Relaxed crystal structures

MnPtB (Cmcm), relaxed in r2SCAN:
{"group": "Cmcm", "cell": {"a": 3.332, "b": 13.623, "c": 3.062}, "sites": [["Mn", "4c", 0, 0.4149, 0.25], ["Pt", "4c", 0, 0.1893, 0.25], ["B", "4c", 0, 0.032, 0.25]]}

MnAuB (Cmcm), relaxed in r2SCAN:
{"group": "Cmcm", "cell": {"a": 3.147, "b": 15.27, "c": 3.024}, "sites": [["Mn", "4c", 0, 0.425, 0.25], ["Au", "4c", 0, 0.1873, 0.25], ["B", "4c", 0, 0.029, 0.25]]}

MnRhB2 (Amm2), relaxed in r2SCAN:
{"group": "Amm2", "cell": {"a": 3.032, "b": 3.204, "c": 7.726}, "sites": [["Mn", "2a", 0, 0, 0.148], ["Rh", "2b", 0.5, 0, 0.8588], ["B", "2a", 0, 0, 0.4422], ["B", "2b", 0.5, 0, 0.5703]]}

MnRhB2 (P21/c), relaxed in r2SCAN:
{"group": "P2_1/c", "cell": {"a": 4.364, "b": 7.797, "c": 4.372, "beta": 91.64}, "sites": [["Mn", "4e", 0.1207, 0.147, 0.1268], ["Rh", "4e", 0.6251, 0.1439, 0.6337], ["B", "4e", 0.1221, 0.4366, 0.1283], ["B", "4e", 0.6296, 0.4328, 0.6242]]}

MnCoB2 (P-1), relaxed in r2SCAN:
{"group": "P-1", "cell": {"a": 4.002, "b": 4.152, "c": 8.29, "alpha": 91.09, "beta": 75.17, "gamma": 75.22}, "sites": [["Mn", "2i", 0.7135, 0.9492, 0.0996], ["Mn", "2i", 0.2884, 0.5601, 0.1538], ["Co", "2i", 0.715, 0.4604, 0.3471], ["Co", "2i", 0.2746, 0.062, 0.3998], ["B", "2i", 0.1325, 0.0983, 0.173], ["B", "2i", 0.8632, 0.4127, 0.0802], ["B", "2i", 0.1403, 0.598, 0.4237], ["B", "2i", 0.8492, 0.9233, 0.3368]]}

Mn2FeNiB4 (P-1), relaxed in r2SCAN:
{"group": "P-1", "cell": {"a": 4.043, "b": 4.178, "c": 8.337, "alpha": 89.83, "beta": 74.96, "gamma": 75.1}, "sites": [["Mn", "2i", 0.7127, 0.946, 0.0999], ["Mn", "2i", 0.2923, 0.5552, 0.154], ["Fe", "2i", 0.7095, 0.4524, 0.3512], ["Ni", "2i", 0.2872, 0.0538, 0.4033], ["B", "2i", 0.1327, 0.0948, 0.1726], ["B", "2i", 0.8662, 0.4085, 0.0803], ["B", "2i", 0.138, 0.5907, 0.4209], ["B", "2i", 0.86, 0.91, 0.3311]]}

MnIrB2 (Amm2), relaxed in r2SCAN:
{"group": "Amm2", "cell": {"a": 2.974, "b": 3.315, "c": 7.755}, "sites": [["Mn", "2a", 0, 0, 0.148], ["Ir", "2b", 0.5, 0, 0.8544], ["B", "2a", 0, 0, 0.4393], ["B", "2b", 0.5, 0, 0.5687]]}
